Relaxed structures: ZrPd2P2

In ZrPd2P2, every Zr atom was replaced by Nb, Hf or Ta. Each began in the structure of ZrPd2P2, and the atoms and the lattice relaxed within its symmetry.

ZrPd2P2 (P-3m1), relaxed in AM05 (VASP):
{"group": "P-3m1", "cell": {"a": 3.877, "c": 6.169}, "sites": [["P", "2d", "1/3", "2/3", 0.758], ["Pd", "2d", "1/3", "2/3", 0.3579], ["Zr", "1a", 0, 0, 0]]}

ZrPd2P2 (P-3m1), relaxed in r2SCAN+rVV10 (our DFT code):
{"group": "P-3m1", "cell": {"a": 3.888, "c": 6.266}, "sites": [["P", "2d", "1/3", "2/3", 0.7589], ["Pd", "2d", "1/3", "2/3", 0.3594], ["Zr", "1a", 0, 0, 0]]}

NbPd2P2 (P-3m1), relaxed in PBEsol (our DFT code):
{"group": "P-3m1", "cell": {"a": 3.862, "c": 5.965}, "sites": [["Nb", "1a", 0, 0, 0], ["P", "2d", "1/3", "2/3", 0.763], ["Pd", "2d", "1/3", "2/3", 0.3434]]}

NbPd2P2 (P-3m1), relaxed in AM05 (VASP):
{"group": "P-3m1", "cell": {"a": 3.858, "c": 5.944}, "sites": [["Nb", "1a", 0, 0, 0], ["P", "2d", "1/3", "2/3", 0.763], ["Pd", "2d", "1/3", "2/3", 0.3431]]}

NbPd2P2 (P-3m1), relaxed in r2SCAN+rVV10 (our DFT code):
{"group": "P-3m1", "cell": {"a": 3.866, "c": 6.036}, "sites": [["Nb", "1a", 0, 0, 0], ["P", "2d", "1/3", "2/3", 0.7639], ["Pd", "2d", "1/3", "2/3", 0.3457]]}

HfPd2P2 (P-3m1), relaxed in AM05 (VASP):
{"group": "P-3m1", "cell": {"a": 3.882, "c": 6.085}, "sites": [["Hf", "1a", 0, 0, 0], ["P", "2d", "1/3", "2/3", 0.7622], ["Pd", "2d", "1/3", "2/3", 0.3552]]}

HfPd2P2 (P-3m1), relaxed in r2SCAN+rVV10 (our DFT code):
{"group": "P-3m1", "cell": {"a": 3.887, "c": 6.189}, "sites": [["Hf", "1a", 0, 0, 0], ["P", "2d", "1/3", "2/3", 0.7634], ["Pd", "2d", "1/3", "2/3", 0.3571]]}

TaPd2P2 (P-3m1), relaxed in AM05 (VASP):
{"group": "P-3m1", "cell": {"a": 3.877, "c": 5.882}, "sites": [["P", "2d", "1/3", "2/3", 0.765], ["Pd", "2d", "1/3", "2/3", 0.34], ["Ta", "1a", 0, 0, 0]]}

TaPd2P2 (P-3m1), relaxed in r2SCAN+rVV10 (our DFT code):
{"group": "P-3m1", "cell": {"a": 3.876, "c": 5.98}, "sites": [["P", "2d", "1/3", "2/3", 0.7672], ["Pd", "2d", "1/3", "2/3", 0.3433], ["Ta", "1a", 0, 0, 0]]}

TaPd2P2 (P-3m1), held on the lattice of ZrPd2P2, relaxed in AM05 (VASP):
{"group": "P-3m1", "cell": {"a": 3.877, "c": 6.17}, "sites": [["P", "2d", "1/3", "2/3", 0.7672], ["Pd", "2d", "1/3", "2/3", 0.3434], ["Ta", "1a", 0, 0, 0]]}

TaPd2P2 (P-3m1), held on the lattice of ZrPd2P2, relaxed in r2SCAN+rVV10 (our DFT code):
{"group": "P-3m1", "cell": {"a": 3.888, "c": 6.266}, "sites": [["P", "2d", "1/3", "2/3", 0.7704], ["Pd", "2d", "1/3", "2/3", 0.3453], ["Ta", "1a", 0, 0, 0]]}
